Relaxed structures from a DFT study of the reaction Zn(CH3)2(g) → ZnCH3* + CH3* (dissociative adsorption; ZnCH3 goes to the As atom and CH3 to the Ga atom) at two bonded surface atoms (bare Ga and bare As) on clean GaAs(110)

They can include metastable forms and reference structures, such as a clean host or a free molecule. Learned potentials proposed many of the starting structures, and made any amorphous part.

A slab (As30C2Ga30H18Zn), relaxed in r2SCAN+rVV10 with the first 24 atoms held:
81
Lattice="11.9806 0 0 0 11.2954 0 0 0 25" pbc="T T F"
H 0 0.529 6.033
H 3.994 0.529 6.033
H 7.987 0.529 6.033
H 1.997 3.73 6
H 5.99 3.73 6
H 9.984 3.73 6
H 0 6.176 6.033
H 3.994 6.176 6.033
H 7.987 6.176 6.033
H 1.997 9.378 6
H 5.99 9.378 6
H 9.984 9.378 6
As 0 1.412 7.282
As 3.994 1.412 7.282
As 7.987 1.412 7.282
Ga 1.997 2.824 7.282
Ga 5.99 2.824 7.282
Ga 9.984 2.824 7.282
As 0 7.06 7.282
As 3.994 7.06 7.282
As 7.987 7.06 7.282
Ga 1.997 8.472 7.282
Ga 5.99 8.472 7.282
Ga 9.984 8.472 7.282
Ga 0.008 5.567 9.238
Ga 3.986 5.556 9.219
Ga 7.987 5.565 9.238
Ga 3.992 11.228 9.249
Ga 7.993 11.226 9.244
Ga 11.976 11.229 9.247
As 1.995 4.145 9.306
As 5.989 4.154 9.302
As 9.988 4.162 9.295
As 1.993 9.816 9.289
As 5.993 9.817 9.283
As 9.984 9.807 9.292
As 3.993 6.977 11.218
Ga 1.984 8.382 11.247
Ga 6.002 8.382 11.236
As -0.001 1.317 11.271
As 3.983 1.316 11.275
As 7.999 1.329 11.263
Ga 1.99 2.745 11.302
Ga 5.987 2.728 11.277
Ga 9.994 2.752 11.275
As 7.99 6.953 11.267
As 11.978 6.954 11.268
Ga 9.985 8.379 11.257
Ga 3.948 5.515 13.183
As 1.995 9.84 13.231
As 9.999 9.825 13.237
As 5.986 9.879 13.186
As 1.988 4.088 13.329
As 5.984 4.149 13.296
As 9.994 4.157 13.297
Ga 0.039 5.553 13.313
Ga 7.987 5.564 13.32
Ga 8.009 11.257 13.321
Ga 3.973 0.006 13.379
Ga 0.003 11.29 13.365
Ga 6.143 8.1 14.744
Ga 9.979 8.013 14.809
Ga 1.815 8.063 14.819
Ga 5.962 2.288 14.882
Ga 10.022 2.296 14.867
As 4.01 7.016 15.207
Ga 1.992 2.66 15.374
As 0.034 1.136 15.499
As 3.96 1.143 15.51
As 7.995 1.13 15.485
As 7.993 6.797 15.493
As 11.928 6.764 15.511
Zn 4.667 5.242 16.599
H 2.338 4.842 16.793
C 1.925 3.843 16.979
H 6.558 3.726 17.33
H 0.884 4.002 17.27
C 5.576 3.985 17.734
H 2.453 3.384 17.817
H 4.994 3.075 17.879
H 5.739 4.459 18.705

A slab (As30C2Ga30H18Zn), relaxed in r2SCAN+rVV10 with the first 24 atoms held:
81
Lattice="11.9806 0 0 0 11.2954 0 0 0 25" pbc="T T F"
H 0 0.529 6.033
H 3.994 0.529 6.033
H 7.987 0.529 6.033
H 1.997 3.73 6
H 5.99 3.73 6
H 9.984 3.73 6
H 0 6.176 6.033
H 3.994 6.176 6.033
H 7.987 6.176 6.033
H 1.997 9.378 6
H 5.99 9.378 6
H 9.984 9.378 6
As 0 1.412 7.282
As 3.994 1.412 7.282
As 7.987 1.412 7.282
Ga 1.997 2.824 7.282
Ga 5.99 2.824 7.282
Ga 9.984 2.824 7.282
As 0 7.06 7.282
As 3.994 7.06 7.282
As 7.987 7.06 7.282
Ga 1.997 8.472 7.282
Ga 5.99 8.472 7.282
Ga 9.984 8.472 7.282
Ga 0 5.565 9.238
Ga 4 5.556 9.219
Ga 7.979 5.567 9.237
Ga 3.995 11.228 9.249
Ga 7.992 11.229 9.247
Ga 11.975 11.227 9.244
As 5.992 4.146 9.305
As 1.998 4.154 9.302
As 9.98 4.161 9.295
As 1.994 9.817 9.283
As 5.994 9.816 9.289
As 9.984 9.807 9.292
As 3.994 6.978 11.218
Ga 1.985 8.383 11.237
Ga 6.003 8.382 11.247
As 4.004 1.316 11.275
As 7.988 1.317 11.271
As 11.969 1.329 11.264
Ga 2 2.728 11.278
Ga 5.998 2.744 11.301
Ga 9.975 2.751 11.275
As 7.99 6.954 11.268
As 11.978 6.954 11.267
Ga 9.983 8.38 11.258
Ga 4.04 5.516 13.182
As 5.992 9.84 13.232
As 9.968 9.826 13.238
As 2.001 9.879 13.187
As 2.003 4.15 13.295
As 5.999 4.087 13.326
As 9.974 4.157 13.297
Ga 0.001 5.565 13.319
Ga 7.948 5.552 13.31
Ga 11.958 11.257 13.323
Ga 4.013 0.006 13.381
Ga 7.983 11.29 13.366
Ga 1.847 8.099 14.746
Ga 9.989 8.013 14.808
Ga 6.172 8.062 14.82
Ga 2.026 2.291 14.882
Ga 9.945 2.297 14.867
As 3.979 7.012 15.208
Ga 5.995 2.66 15.37
As 4.027 1.144 15.51
As 7.953 1.137 15.5
As 11.973 1.133 15.486
As 8.04 6.763 15.508
As 11.975 6.797 15.493
Zn 3.332 5.232 16.6
H 5.636 4.845 16.779
C 6.054 3.849 16.973
H 1.421 3.735 17.318
H 7.092 4.019 17.263
C 2.402 3.986 17.731
H 5.529 3.392 17.813
H 2.973 3.07 17.886
H 2.232 4.467 18.698

A slab (As30C2Ga30H18Zn), relaxed in r2SCAN+rVV10 with the first 24 atoms held:
81
Lattice="11.9806 0 0 0 11.2954 0 0 0 25" pbc="T T F"
H 0 0.529 6.033
H 3.994 0.529 6.033
H 7.987 0.529 6.033
H 1.997 3.73 6
H 5.99 3.73 6
H 9.984 3.73 6
H 0 6.176 6.033
H 3.994 6.176 6.033
H 7.987 6.176 6.033
H 1.997 9.378 6
H 5.99 9.378 6
H 9.984 9.378 6
As 0 1.412 7.282
As 3.994 1.412 7.282
As 7.987 1.412 7.282
Ga 1.997 2.824 7.282
Ga 5.99 2.824 7.282
Ga 9.984 2.824 7.282
As 0 7.06 7.282
As 3.994 7.06 7.282
As 7.987 7.06 7.282
Ga 1.997 8.472 7.282
Ga 5.99 8.472 7.282
Ga 9.984 8.472 7.282
Ga 0 5.569 9.239
Ga 3.997 5.571 9.241
Ga 7.984 5.571 9.241
Ga 0 11.223 9.243
Ga 3.994 11.223 9.242
Ga 7.987 11.223 9.242
As 1.998 4.16 9.293
As 5.99 4.155 9.297
As 9.983 4.161 9.293
As 1.996 9.811 9.29
As 5.99 9.81 9.292
As 9.984 9.811 9.29
As 0 1.32 11.268
As 3.994 1.318 11.267
As 7.987 1.318 11.267
Ga 1.998 2.741 11.264
Ga 5.99 2.738 11.273
Ga 9.982 2.741 11.264
As 0 6.958 11.262
As 3.992 6.964 11.265
As 7.989 6.964 11.265
Ga 1.993 8.382 11.253
Ga 5.99 8.383 11.256
Ga 9.988 8.382 11.253
As 1.995 9.817 13.242
As 9.985 9.817 13.242
As 2.001 4.177 13.261
As 5.99 4.169 13.253
As 9.979 4.177 13.261
Ga 0 5.592 13.33
Ga 4.004 5.599 13.332
Ga 7.976 5.599 13.331
As 5.99 9.819 13.25
Ga 0 11.238 13.325
Ga 3.993 11.233 13.318
Ga 7.987 11.232 13.318
Ga 1.987 2.349 14.834
Ga 9.994 2.349 14.834
Ga 1.99 7.995 14.815
Ga 5.99 7.997 14.823
Ga 9.99 7.996 14.815
Ga 5.99 2.527 15.035
As 3.986 1.149 15.44
As 7.994 1.148 15.44
As 0 1.143 15.489
As 0 6.801 15.488
As 3.989 6.814 15.488
As 7.992 6.814 15.487
H 6.006 4.412 16.24
C 5.993 3.717 17.089
Zn 5.993 1.741 17.523
H 5.09 4.002 17.639
H 6.886 3.994 17.658
H 5.978 10.613 18.132
C 5.993 0.239 18.717
H 6.887 0.238 19.342
H 5.113 0.253 19.362
